Relaxed point defects in LuScP2 (P4/mmm)

Each is one defect in a periodic cell, named by the atoms that it adds and removes. Nearby atoms may have rearranged, and its site needn't be the most stable one. Unless it was free, the lattice is the bulk crystal's, which may come from another functional.

One interstitial H atom (HLu2P4Sc2), relaxed in r2SCAN with the lattice free:
9
Lattice="-3.824 -3.8772 -0.0359 -3.824 3.8772 -0.036 3.7731 0 -5.3978" pbc="T T T"
Lu -0.06 3.818 -5.399
H 1.13 -0.059 -3.49
Sc -1.952 -2.002 -2.758
P -3.861 -0.059 -2.758
Sc -1.952 1.883 -2.758
P -0.143 -0.059 -2.68
Lu -3.857 -0.059 -0.093
P -5.756 1.883 -0.075
P -1.932 1.876 -0.039
